Relaxed surfaces of Zr2Al3C4 (P63/mmc)

Miller indices refer to the conventional cell with roughly a = 3.3 Å, c = 22.2 Å. A slab's termination, or an adsorbate's site, needn't be the most stable one. Unless it was free, the lattice is the bulk crystal's, which may come from another functional.

A (0001) slab with Cl added as an adsorbate (Al18C24ClZr12), relaxed in r2SCAN with the first 45 atoms held:
55
Lattice="0 5.7998 0 -5.0228 2.8999 0 0 0 35.2186" pbc="T T F"
Al -1.674 0.967 6.043
Al -3.349 3.867 6.043
Al 0 3.867 6.043
C 0 0 6.238
C -1.674 2.9 6.238
C -3.349 5.8 6.238
Al 0 0 8.202
Al -1.674 2.9 8.202
Al -3.349 5.8 8.202
C -1.674 0.967 9.088
C -3.349 3.867 9.088
C 0 3.867 9.088
Zr -3.349 1.933 10.502
Zr 0 1.933 10.502
Zr -1.674 4.833 10.502
C 0 0 11.806
C -1.674 2.9 11.806
C -3.349 5.8 11.806
Zr -1.674 0.967 13.11
Zr -3.349 3.867 13.11
Zr 0 3.867 13.11
C -3.349 1.933 14.67
C 0 1.933 14.67
C -1.674 4.833 14.67
Al 0 0 15.356
Al -1.674 2.9 15.356
Al -3.349 5.8 15.356
C 0 0 17.363
Al -3.349 1.933 17.363
Al 0 1.933 17.363
C -1.674 2.9 17.363
Al -1.674 4.833 17.363
C -3.349 5.8 17.363
Al 0 0 19.369
Al -1.674 2.9 19.369
Al -3.349 5.8 19.369
C -3.349 1.933 20.055
C 0 1.933 20.055
C -1.674 4.833 20.055
Zr -1.674 0.967 21.615
Zr -3.349 3.867 21.615
Zr 0 3.867 21.615
C 0 0 22.919
C -1.674 2.9 22.919
C -3.349 5.8 22.919
Zr -3.36 1.94 24.203
Zr 0 1.92 24.203
Zr -1.663 4.84 24.203
C -1.684 0.972 25.825
C -3.339 3.872 25.825
C 0 3.855 25.825
Al -1.674 2.9 26.383
Al -3.349 5.8 26.383
Al 0 0 26.567
Cl 0 0 28.718

A (0001) slab with Cl added as an adsorbate (Al18C24ClZr12), relaxed in r2SCAN with the first 45 atoms held:
55
Lattice="0 5.7998 0 -5.0228 2.8999 0 0 0 35.2186" pbc="T T F"
Al -1.674 0.967 6.043
Al -3.349 3.867 6.043
Al 0 3.867 6.043
C 0 0 6.238
C -1.674 2.9 6.238
C -3.349 5.8 6.238
Al 0 0 8.202
Al -1.674 2.9 8.202
Al -3.349 5.8 8.202
C -1.674 0.967 9.088
C -3.349 3.867 9.088
C 0 3.867 9.088
Zr -3.349 1.933 10.502
Zr 0 1.933 10.502
Zr -1.674 4.833 10.502
C 0 0 11.806
C -1.674 2.9 11.806
C -3.349 5.8 11.806
Zr -1.674 0.967 13.11
Zr -3.349 3.867 13.11
Zr 0 3.867 13.11
C -3.349 1.933 14.67
C 0 1.933 14.67
C -1.674 4.833 14.67
Al 0 0 15.356
Al -1.674 2.9 15.356
Al -3.349 5.8 15.356
C 0 0 17.363
Al -3.349 1.933 17.363
Al 0 1.933 17.363
C -1.674 2.9 17.363
Al -1.674 4.833 17.363
C -3.349 5.8 17.363
Al 0 0 19.369
Al -1.674 2.9 19.369
Al -3.349 5.8 19.369
C -3.349 1.933 20.055
C 0 1.933 20.055
C -1.674 4.833 20.055
Zr -1.674 0.967 21.615
Zr -3.349 3.867 21.615
Zr 0 3.867 21.615
C 0 0 22.919
C -1.674 2.9 22.919
C -3.349 5.8 22.919
Zr -0.008 1.944 24.207
Zr -1.65 4.819 24.187
Zr -3.362 7.735 24.207
C -4.994 6.75 25.673
C -1.677 1.008 25.926
C -3.386 3.848 25.926
Al -3.351 5.801 26.372
Al -1.636 2.993 26.502
Al -0.062 5.72 26.502
Cl -0.996 4.441 28.453

A (0001) slab with NH3 added as an adsorbate (Al18C24H3NZr12), relaxed in r2SCAN with the first 45 atoms held:
58
Lattice="0 5.7998 0 -5.0228 2.8999 0 0 0 35.2186" pbc="T T F"
Al -1.674 0.967 6.043
Al -3.349 3.867 6.043
Al 0 3.867 6.043
C 0 0 6.238
C -1.674 2.9 6.238
C -3.349 5.8 6.238
Al 0 0 8.202
Al -1.674 2.9 8.202
Al -3.349 5.8 8.202
C -1.674 0.967 9.088
C -3.349 3.867 9.088
C 0 3.867 9.088
Zr -3.349 1.933 10.502
Zr 0 1.933 10.502
Zr -1.674 4.833 10.502
C 0 0 11.806
C -1.674 2.9 11.806
C -3.349 5.8 11.806
Zr -1.674 0.967 13.11
Zr -3.349 3.867 13.11
Zr 0 3.867 13.11
C -3.349 1.933 14.67
C 0 1.933 14.67
C -1.674 4.833 14.67
Al 0 0 15.356
Al -1.674 2.9 15.356
Al -3.349 5.8 15.356
C 0 0 17.363
Al -3.349 1.933 17.363
Al 0 1.933 17.363
C -1.674 2.9 17.363
Al -1.674 4.833 17.363
C -3.349 5.8 17.363
Al 0 0 19.369
Al -1.674 2.9 19.369
Al -3.349 5.8 19.369
C -3.349 1.933 20.055
C 0 1.933 20.055
C -1.674 4.833 20.055
Zr -1.674 0.967 21.615
Zr -3.349 3.867 21.615
Zr 0 3.867 21.615
C 0 0 22.919
C -1.674 2.9 22.919
C -3.349 5.8 22.919
Zr -5.02 4.832 24.224
Zr -1.674 4.836 24.224
Zr -3.351 7.731 24.224
C -1.672 0.969 25.809
C -3.347 3.863 25.811
C -0.003 3.868 25.81
Al -1.674 2.9 26.447
Al 0 0 26.457
Al -3.348 5.8 26.495
N -5.02 2.902 28.441
H -4.729 3.815 28.794
H -0.932 5.599 28.796
H -4.375 7.995 28.797

A (0001) slab with NH3 added as an adsorbate (Al18C24H3NZr12), relaxed in r2SCAN with the first 42 atoms held:
58
Lattice="0 5.7998 0 -5.0228 2.8999 0 0 0 35.2186" pbc="T T F"
Al 0 0 6.309
Al -1.674 2.9 6.309
Al -3.349 5.8 6.309
C -1.674 0.967 6.813
C -3.349 3.867 6.813
C 0 3.867 6.813
Zr -3.349 1.933 8.542
Zr 0 1.933 8.542
Zr -1.674 4.833 8.542
C 0 0 9.8
C -1.674 2.9 9.8
C -3.349 5.8 9.8
Zr -1.674 0.967 11.104
Zr -3.349 3.867 11.104
Zr 0 3.867 11.104
C -3.349 1.933 12.664
C 0 1.933 12.664
C -1.674 4.833 12.664
Al 0 0 13.349
Al -1.674 2.9 13.349
Al -3.349 5.8 13.349
C 0 0 15.356
Al -3.349 1.933 15.356
Al 0 1.933 15.356
C -1.674 2.9 15.356
Al -1.674 4.833 15.356
C -3.349 5.8 15.356
Al 0 0 17.363
Al -1.674 2.9 17.363
Al -3.349 5.8 17.363
C -3.349 1.933 18.048
C 0 1.933 18.048
C -1.674 4.833 18.048
Zr -1.674 0.967 19.608
Zr -3.349 3.867 19.608
Zr 0 3.867 19.608
C 0 0 20.912
C -1.674 2.9 20.912
C -3.349 5.8 20.912
Zr -3.349 1.933 22.216
Zr 0 1.933 22.216
Zr -1.674 4.833 22.216
C -1.674 0.967 23.639
C -3.349 3.867 23.617
C 0 3.867 23.639
Al -5.005 2.911 24.517
Al -1.693 2.91 24.517
Al -3.348 5.779 24.517
C -5.02 2.901 26.478
C -1.677 2.901 26.478
C -3.348 5.797 26.478
Al -1.674 0.967 26.607
Al 0 3.867 26.606
Al -3.349 3.867 26.844
N -3.349 3.867 28.926
H -3.378 2.912 29.266
H -2.507 4.318 29.266
H -4.16 4.37 29.266
